Relaxed structures: P63/mmc LaSeF(0001) on P63/mmc MoSe2(0001)

4 cells of LaSeF(0001) on 7 of MoSe2(0001), with [1-210] along [5-4-10]; the film is strained by +4.1% and +4.1% in the plane and −3.5% along its normal. The learned potential PET-MAD placed the film on the substrate, for up to three pairs of terminations. DFT then relaxed up to 6 Å on each side of the interface, with the rest of the substrate held and the rest of the film rigid, and the same atoms of each slab alone.

The interface (20 F, 20 La, 28 Mo and 76 Se atoms), relaxed in r2SCAN+rVV10:
144
Lattice="-1.655 8.5995 0 -6.6199 -5.733 0 0 0 60.48" pbc="T T F"
Se -6.615 -1.911 7.067
Se -3.305 -1.911 7.067
Se -4.96 0.955 7.067
Se -1.65 0.955 7.067
Se -6.615 3.822 7.067
Se -3.305 3.822 7.067
Se -1.65 6.688 7.067
Mo -6.617 -3.823 8.722
Mo -4.962 -0.956 8.722
Mo -1.652 -0.956 8.722
Mo -6.617 1.91 8.722
Mo -3.307 1.91 8.722
Mo -4.962 4.777 8.722
Mo -1.652 4.777 8.722
Se -6.617 -1.912 10.37
Se -3.307 -1.912 10.37
Se -4.962 0.954 10.37
Se -1.653 0.954 10.37
Se -6.617 3.821 10.37
Se -3.308 3.821 10.37
Se -1.653 6.687 10.37
Se -6.62 -3.822 13.655
Se -4.965 -0.955 13.655
Se -1.655 -0.956 13.655
Se -6.62 1.911 13.655
Se -3.31 1.911 13.655
Se -4.965 4.777 13.655
Se -1.655 4.777 13.655
Mo -6.62 -1.911 15.315
Mo -3.31 -1.911 15.315
Mo -4.965 0.956 15.315
Mo -1.655 0.955 15.315
Mo -6.62 3.822 15.315
Mo -3.31 3.822 15.315
Mo -1.655 6.689 15.315
Se -6.62 -3.822 16.974
Se -4.965 -0.955 16.974
Se -1.655 -0.956 16.974
Se -6.62 1.911 16.974
Se -3.31 1.911 16.974
Se -4.965 4.777 16.974
Se -1.655 4.777 16.974
Se -6.62 -1.911 20.218
Se -3.31 -1.911 20.218
Se -4.965 0.956 20.218
Se -1.655 0.955 20.218
Se -6.62 3.822 20.218
Se -3.31 3.822 20.218
Se -1.655 6.689 20.218
Mo -6.62 -3.822 21.878
Mo -4.965 -0.955 21.878
Mo -1.655 -0.956 21.878
Mo -6.62 1.911 21.878
Mo -3.31 1.911 21.878
Mo -4.965 4.777 21.878
Mo -1.655 4.777 21.878
Se -6.62 -1.911 23.537
Se -3.31 -1.911 23.537
Se -4.965 0.956 23.537
Se -1.655 0.955 23.537
Se -6.62 3.822 23.537
Se -3.31 3.822 23.537
Se -1.655 6.689 23.537
Se -6.585 -3.798 26.774
Se -4.935 -0.934 26.759
Se -1.617 -0.919 26.762
Se -6.589 1.938 26.753
Se -3.276 1.93 26.762
Se -4.922 4.809 26.754
Se -1.612 4.805 26.76
Mo -6.582 -1.883 28.425
Mo -3.268 -1.874 28.411
Mo -4.945 0.978 28.411
Mo -1.626 0.979 28.431
Mo -6.569 3.839 28.415
Mo -3.266 3.847 28.407
Mo -1.62 6.719 28.416
Se -4.907 4.82 30.048
Se -6.563 -3.808 30.06
Se -4.926 -0.927 30.081
Se -1.618 -0.929 30.086
Se -6.587 1.936 30.08
Se -3.303 1.932 30.064
Se -1.621 4.814 30.075
F -1.714 2.613 32.448
F -5.973 3.866 32.546
La -6.153 -3.473 33.442
La -3.681 3.69 33.388
Se -3.568 -2.778 34.89
Se -1.139 4.385 34.932
Se -0.286 0.119 35.021
Se -4.391 1.562 35.003
F -6.033 -3.178 36.89
La -5.227 -0.819 36.926
F -6.889 1.047 36.946
F -3.578 3.98 36.933
La -2.747 6.339 36.928
F -2.771 -0.391 36.952
La -1.936 2.008 36.97
La -6.067 3.438 36.965
Se -3.58 -2.75 38.936
Se -0.27 0.117 38.936
Se -4.407 1.55 38.936
Se -1.097 4.417 38.936
La -6.062 -3.227 40.912
F -5.235 -0.839 40.912
La -2.752 -0.361 40.912
La -6.89 1.072 40.912
F -1.925 2.028 40.912
F -6.062 3.461 40.912
La -3.58 3.939 40.912
F -2.752 6.328 40.912
Se -3.58 -2.75 42.888
Se -0.27 0.117 42.888
Se -4.407 1.55 42.888
Se -1.097 4.417 42.888
F -6.062 -3.227 44.864
La -5.235 -0.839 44.864
F -2.752 -0.361 44.864
F -6.89 1.072 44.864
La -1.925 2.028 44.864
La -6.062 3.461 44.864
F -3.58 3.939 44.864
La -2.752 6.328 44.864
Se -3.58 -2.75 46.84
Se -0.27 0.117 46.84
Se -4.407 1.55 46.84
Se -1.097 4.417 46.84
La -6.059 -3.217 48.805
F -5.22 -0.8 48.849
F -1.944 1.979 48.79
F -6.081 3.412 48.79
La -3.577 3.95 48.805
F -2.738 6.366 48.849
La -2.755 -0.368 48.858
La -6.892 1.066 48.858
Se -3.594 -2.794 50.751
Se -1.111 4.373 50.751
Se -0.239 0.218 50.852
Se -4.376 1.651 50.852
La -1.831 2.303 52.403
La -5.969 3.736 52.403
F -6.275 -3.833 53.431
F -3.792 3.334 53.431

The strained slab of P63/mmc LaSeF(0001) alone (20 F, 20 La and 20 Se atoms), relaxed in r2SCAN+rVV10:
60
Lattice="-1.655 8.5995 0 -6.6199 -5.733 0 0 0 34.56" pbc="T T F"
F -1.654 2.732 6.708
F -5.796 4.165 6.708
La -6.104 -3.421 7.77
La -3.627 3.728 7.767
Se -3.562 -2.787 9.314
Se -1.089 4.383 9.315
Se -0.218 0.194 9.39
Se -4.362 1.607 9.384
F -6.006 -3.139 11.336
La -5.191 -0.787 11.332
F -2.725 -0.359 11.322
F -6.865 1.076 11.322
F -3.526 4.02 11.334
La -2.71 6.377 11.332
La -1.891 2.05 11.366
La -6.03 3.483 11.366
Se -3.54 -2.708 13.325
Se -0.23 0.158 13.325
Se -4.367 1.591 13.325
Se -1.058 4.458 13.325
La -6.022 -3.186 15.301
F -5.195 -0.797 15.301
La -2.712 -0.32 15.301
La -6.85 1.114 15.301
F -1.885 2.069 15.301
F -6.022 3.502 15.301
La -3.54 3.98 15.301
F -2.712 6.369 15.301
Se -3.54 -2.708 17.277
Se -0.23 0.158 17.277
Se -4.367 1.591 17.277
Se -1.058 4.458 17.277
F -6.022 -3.186 19.253
La -5.195 -0.797 19.253
F -2.712 -0.32 19.253
F -6.85 1.114 19.253
La -1.885 2.069 19.253
La -6.022 3.502 19.253
F -3.54 3.98 19.253
La -2.712 6.369 19.253
Se -3.54 -2.708 21.23
Se -0.23 0.158 21.23
Se -4.367 1.591 21.23
Se -1.058 4.458 21.23
La -6.02 -3.175 23.194
F -5.181 -0.759 23.239
La -2.715 -0.326 23.247
La -6.852 1.107 23.247
F -1.904 2.02 23.179
F -6.041 3.454 23.179
La -3.537 3.991 23.194
F -2.698 6.408 23.239
Se -3.554 -2.752 25.14
Se -1.071 4.414 25.14
Se -0.199 0.259 25.241
Se -4.337 1.692 25.241
La -1.792 2.344 26.792
La -5.929 3.777 26.792
F -6.235 -3.791 27.82
F -3.753 3.375 27.82

The interface (20 F, 20 La, 28 Mo and 76 Se atoms), relaxed in r2SCAN+rVV10:
144
Lattice="-1.655 8.5995 0 -6.6199 -5.733 0 0 0 60.48" pbc="T T F"
Se -6.615 -1.911 7.561
Se -3.305 -1.911 7.561
Se -4.96 0.955 7.561
Se -1.65 0.955 7.561
Se -6.615 3.822 7.561
Se -3.305 3.822 7.561
Se -1.65 6.688 7.561
Mo -6.617 -3.823 9.216
Mo -4.962 -0.956 9.216
Mo -1.652 -0.956 9.216
Mo -6.617 1.91 9.216
Mo -3.307 1.91 9.216
Mo -4.962 4.777 9.216
Mo -1.652 4.777 9.216
Se -6.617 -1.912 10.865
Se -3.307 -1.912 10.865
Se -4.962 0.954 10.865
Se -1.653 0.954 10.865
Se -6.617 3.821 10.865
Se -3.308 3.821 10.865
Se -1.653 6.687 10.865
Se -6.62 -3.822 14.15
Se -4.965 -0.955 14.15
Se -1.655 -0.956 14.15
Se -6.62 1.911 14.15
Se -3.31 1.911 14.15
Se -4.965 4.777 14.15
Se -1.655 4.777 14.15
Mo -6.62 -1.911 15.809
Mo -3.31 -1.911 15.809
Mo -4.965 0.956 15.809
Mo -1.655 0.955 15.809
Mo -6.62 3.822 15.809
Mo -3.31 3.822 15.809
Mo -1.655 6.689 15.809
Se -6.62 -3.822 17.468
Se -4.965 -0.955 17.468
Se -1.655 -0.956 17.468
Se -6.62 1.911 17.468
Se -3.31 1.911 17.468
Se -4.965 4.777 17.468
Se -1.655 4.777 17.468
Se -6.62 -1.911 20.713
Se -3.31 -1.911 20.713
Se -4.965 0.956 20.713
Se -1.655 0.955 20.713
Se -6.62 3.822 20.713
Se -3.31 3.822 20.713
Se -1.655 6.689 20.713
Mo -6.62 -3.822 22.372
Mo -4.965 -0.955 22.372
Mo -1.655 -0.956 22.372
Mo -6.62 1.911 22.372
Mo -3.31 1.911 22.372
Mo -4.965 4.777 22.372
Mo -1.655 4.777 22.372
Se -6.62 -1.911 24.031
Se -3.31 -1.911 24.031
Se -4.965 0.956 24.031
Se -1.655 0.955 24.031
Se -6.62 3.822 24.031
Se -3.31 3.822 24.031
Se -1.655 6.689 24.031
Se -6.614 -3.825 27.29
Se -4.967 -0.962 27.285
Se -1.651 -0.949 27.288
Se -6.618 1.905 27.279
Se -3.303 1.906 27.288
Se -4.955 4.775 27.28
Se -1.648 4.768 27.291
Mo -3.308 -1.909 28.936
Mo -4.964 0.949 28.937
Mo -6.608 3.814 28.938
Mo -3.305 3.814 28.945
Mo -1.655 6.684 28.937
Mo -6.612 -1.919 28.953
Mo -1.647 0.955 28.953
Se -6.596 -3.833 30.6
Se -4.958 -0.958 30.608
Se -1.652 -0.959 30.609
Se -6.622 1.896 30.589
Se -3.317 1.903 30.601
Se -4.953 4.79 30.58
Se -1.653 4.779 30.606
Se -5.753 3.497 33.584
Se -1.55 2.388 33.706
F -5.953 -0.835 34.412
F -3.033 -2.323 34.832
La -5.643 -3.131 35.141
F -1.664 8.519 35.136
F -4.075 1.478 35.33
La -3.467 3.91 35.251
La -2.312 -0.112 35.369
La -6.43 1.239 35.362
Se -2.321 6.238 37.174
Se -4.797 -0.847 37.344
Se -1.469 2.089 37.344
Se -5.7 3.53 37.341
La -6.469 -5.598 39.294
F -5.641 -3.209 39.294
La -3.159 -2.732 39.294
La -7.296 -1.298 39.294
F -2.331 -0.343 39.294
F -6.469 1.09 39.294
La -3.986 1.568 39.294
F -3.159 3.957 39.294
Se -4.814 -0.821 41.27
Se -1.504 2.046 41.27
Se -5.641 3.479 41.27
Se -2.331 6.346 41.27
F -6.469 -5.598 43.246
La -5.641 -3.209 43.246
F -3.159 -2.732 43.246
F -7.296 -1.298 43.246
La -2.331 -0.343 43.246
La -6.469 1.09 43.246
F -3.986 1.568 43.246
La -3.159 3.957 43.246
Se -4.814 -0.821 45.223
Se -1.504 2.046 45.223
Se -5.641 3.479 45.223
Se -2.331 6.346 45.223
La -6.469 -5.598 47.199
F -5.641 -3.209 47.199
La -3.159 -2.732 47.199
La -7.296 -1.298 47.199
F -2.331 -0.343 47.199
F -6.469 1.09 47.199
La -3.986 1.568 47.199
F -3.159 3.957 47.199
Se -4.792 -0.766 49.151
Se -1.531 1.975 49.213
Se -5.668 3.408 49.213
Se -2.31 6.4 49.151
La -5.59 -3.077 51.018
La -3.108 4.089 51.018
F -7.34 -1.444 51.14
F -4.857 5.722 51.14
La -2.376 -0.5 51.385
La -6.513 0.933 51.385
F -6.337 -5.188 51.719
F -3.854 1.978 51.719
Se -4.828 -0.891 52.927
Se -2.345 6.275 52.927

The strained slab of P63/mmc LaSeF(0001) alone (20 F, 20 La and 20 Se atoms), relaxed in r2SCAN+rVV10:
60
Lattice="-1.655 8.5995 0 -6.6199 -5.733 0 0 0 33.6" pbc="T T F"
Se -5.524 3.412 7.107
Se -1.271 2.22 7.256
F -1.387 5.574 8.029
F -3.022 -2.313 8.414
La -3.095 3.966 8.71
La -5.417 -3.455 8.795
F -3.981 1.327 8.77
F -8.092 2.873 8.935
La -2.198 -0.152 9.011
La -6.391 1.244 8.962
Se -4.888 -0.905 10.764
Se -1.491 2.106 10.94
Se -5.555 3.494 10.921
Se -2.355 6.333 10.937
F -5.634 -3.21 12.89
La -7.289 -1.299 12.89
F -2.324 -0.343 12.89
F -6.462 1.09 12.89
La -3.979 1.568 12.89
La -8.117 3.001 12.89
F -3.152 3.956 12.89
La -4.807 5.867 12.89
Se -4.807 -0.821 14.866
Se -1.497 2.045 14.866
Se -5.634 3.479 14.866
Se -2.324 6.345 14.866
La -5.634 -3.21 16.842
F -7.289 -1.299 16.842
La -2.324 -0.343 16.842
La -6.462 1.09 16.842
F -3.979 1.568 16.842
F -8.117 3.001 16.842
La -3.152 3.956 16.842
F -4.807 5.867 16.842
Se -4.807 -0.821 18.818
Se -1.497 2.045 18.818
Se -5.634 3.479 18.818
Se -2.324 6.345 18.818
F -5.634 -3.21 20.794
La -7.289 -1.299 20.794
F -2.324 -0.343 20.794
F -6.462 1.09 20.794
La -3.979 1.568 20.794
La -8.117 3.001 20.794
F -3.152 3.956 20.794
La -4.807 5.867 20.794
Se -4.785 -0.767 22.747
Se -2.303 6.4 22.747
Se -1.524 1.974 22.809
Se -5.661 3.407 22.809
La -5.583 -3.077 24.613
La -3.101 4.089 24.613
F -7.333 -1.445 24.735
F -4.85 5.721 24.735
La -2.369 -0.501 24.98
La -6.506 0.933 24.98
F -6.33 -5.189 25.314
F -3.847 1.978 25.314
Se -4.821 -0.892 26.523
Se -2.338 6.275 26.523
